Relaxed surfaces of VNb3O10 (P-4)

Miller indices refer to the conventional cell with roughly a = 6.8 Å, c = 4.1 Å. A slab's termination, or an adsorbate's site, needn't be the most stable one. Unless it was free, the lattice is the bulk crystal's, which may come from another functional.

A (001) slab (9 Nb, 30 O and 3 V atoms), relaxed in r2SCAN:
42
Lattice="6.8044 0 0 0 6.8044 0 0 0 29.0901" pbc="T T F"
O 0 3.402 7.211
Nb 0 3.402 8.897
O 1.959 3.179 9.197
O 4.846 3.625 9.197
O 6.626 1.387 9.333
O 0.178 5.418 9.333
V 0 0 10.295
Nb 3.402 3.402 10.27
O 1.474 0.185 11.213
O 5.331 6.619 11.213
O 3.627 1.872 11.287
O 3.178 4.933 11.287
O 0 3.402 11.443
Nb 3.402 0 11.766
Nb 0 3.402 13.189
O 3.402 0 13.518
O 1.94 3.164 13.466
O 4.865 3.64 13.466
O 6.61 1.413 13.585
O 0.194 5.391 13.585
V 0 0 14.545
Nb 3.402 3.402 14.545
O 1.413 0.194 15.505
O 5.391 6.61 15.505
O 3.64 1.94 15.624
O 0 3.402 15.573
O 3.164 4.865 15.624
Nb 3.402 0 15.901
Nb 0 3.402 17.324
O 3.402 0 17.647
O 1.872 3.178 17.803
O 4.933 3.627 17.803
O 6.619 1.474 17.877
O 0.185 5.331 17.877
V 0 0 18.795
Nb 3.402 3.402 18.82
O 1.387 0.178 19.757
O 5.418 6.626 19.757
O 3.625 1.959 19.893
O 3.179 4.846 19.893
Nb 3.402 0 20.193
O 3.402 0 21.879

A (100) slab (6 Nb, 20 O and 2 V atoms), relaxed in r2SCAN with the first 12 atoms held:
28
Lattice="4.0979 0 0 0 6.8044 0 0 0 27.8809" pbc="T T F"
O 3.093 1.928 11.906
O 1.008 0 12.212
Nb 3.337 0 12.212
Nb 2.049 3.402 12.212
O 3.093 4.877 12.518
O 1.004 3.096 13.687
O 2.986 0.248 14.194
O 1.112 5.385 15.366
V 2.049 0 15.614
Nb 0.761 3.402 15.614
O 3.09 3.402 15.614
O 1.112 1.42 15.862
O 3.286 0.108 7.577
O 1.333 5.254 8.365
O 3.309 3.393 8.51
O 1.338 1.536 8.73
V 2.211 6.775 8.718
Nb 0.959 3.428 8.814
O 3.017 6.568 10.281
O 1.004 3.686 10.694
O 3.092 6.526 16.946
O 1.092 3.579 17.56
Nb 3.282 6.783 18.826
O 0.962 6.789 18.854
Nb 1.997 3.454 19.248
O 2.921 1.773 19.298
O 2.912 5.112 19.617
O 0.792 3.337 20.45

A (121) slab (15 Nb, 50 O and 5 V atoms), relaxed in r2SCAN with the first 28 atoms held:
70
Lattice="7.9431 0 0 -3.7149 9.7771 0 0 0 26.9761" pbc="T T F"
Nb -1.993 9.462 11.202
O -0.055 0.462 11.529
O -1.925 5.373 11.631
Nb 6.086 0.153 11.656
O 3.867 3.277 11.923
O 2.094 8.148 11.982
O 2.634 0.773 12.257
O 0.794 5.682 12.276
O -0.545 3.171 12.527
O -2.387 7.958 12.505
V 5.285 6.302 12.877
O 5.361 1.129 13.028
O 3.586 6.079 13.007
Nb 1.706 6.77 13.331
Nb 3.835 2.206 13.645
O 2.059 2.983 13.972
Nb 0.257 2.674 14.099
O 0.189 7.893 14.074
O -0.02 0.892 14.425
O -1.962 5.798 14.366
O 4.748 3.294 14.7
O 2.908 8.203 14.719
O 3.442 0.702 14.948
O 1.57 5.692 14.97
V -0.544 8.823 15.32
O -2.243 8.6 15.45
O -0.468 3.65 15.471
Nb 3.82 9.291 15.774
O 2.03 1.179 6.99
O 5.309 1.895 7.134
O 4.29 6.687 7.452
O -1.179 8.429 7.843
V 1.457 0.176 8.043
O 7.615 0.582 8.086
Nb 6.143 1.674 8.59
O 1.766 7.71 8.667
Nb 3.604 7.049 8.973
Nb -0.055 7.543 9.04
O 3.933 2.872 9.29
O -0.272 5.749 9.49
O 1.994 0.764 9.578
O -1.178 3.195 9.686
O 4.772 8.236 9.778
O 5.354 0.543 9.99
O 3.52 5.454 10.045
V 3.216 3.765 10.413
O 1.419 3.675 10.482
O -0.399 8.355 10.619
Nb -0.317 4.335 10.876
Nb 5.86 4.698 16.036
O 6.02 0.824 16.291
O 4.118 5.449 16.496
Nb 2.257 5.378 16.668
O 0.167 8.543 16.815
O 1.004 0.997 16.929
O -1.178 5.809 17.205
O 5.632 3.307 17.399
O 1.895 3.711 17.509
O 3.621 8.602 17.524
V 5.53 1.601 17.687
O 1.534 6.574 17.748
O 3.826 1.306 18.087
Nb 2.023 1.887 18.072
Nb -0.443 7.243 18.337
O -1.862 8.436 18.737
O 6.548 1.067 18.883
Nb -3.538 9.371 19.147
O 1.239 1.311 19.614
O -0.008 6.771 19.908
O 3.779 8.565 20.497

A (101) slab (9 Nb, 30 O and 3 V atoms), relaxed in r2SCAN with the first 16 atoms held:
42
Lattice="6.8044 0 0 0 7.9431 0 0 0 26.7465" pbc="T T F"
O 3.402 3.708 11.692
O 0 7.663 11.664
O 0.248 2.438 12.336
O 3.708 6.398 12.422
Nb 3.402 0.257 12.556
Nb 3.402 4.621 13.208
O 4.877 1.058 13.293
O 1.42 5.015 13.381
O 1.928 0.533 13.609
O 5.385 4.589 13.637
Nb 0 0.921 13.659
V 0 5.285 14.311
O 3.096 3.095 14.411
O 6.556 6.985 14.381
O 0 1.834 15.175
O 3.402 5.822 15.203
O 3.376 6.418 6.97
O 3.432 1.541 8.252
Nb 3.395 6.267 8.649
O 3.482 4.415 8.962
O 1.593 6.76 9.318
O 5.162 6.888 9.299
Nb 3.402 2.557 9.624
O 1.357 2.733 9.823
O 5.411 2.492 10.061
Nb 6.766 6.616 10.231
V 0.018 3.08 10.778
O 3.165 0.965 10.9
O 6.674 4.841 10.851
O 0.226 4.617 15.855
O 3.639 0.576 16.028
Nb 3.405 2.443 16.086
Nb 3.446 6.784 16.69
O 4.847 3.234 16.842
O 1.997 2.838 17.147
Nb 0.005 3.071 17.236
O 5.16 6.669 17.512
O 1.699 6.857 17.453
O 6.664 1.131 17.802
V 6.801 7.372 18.054
O 6.788 3.98 18.669
O 0.039 7.165 19.6
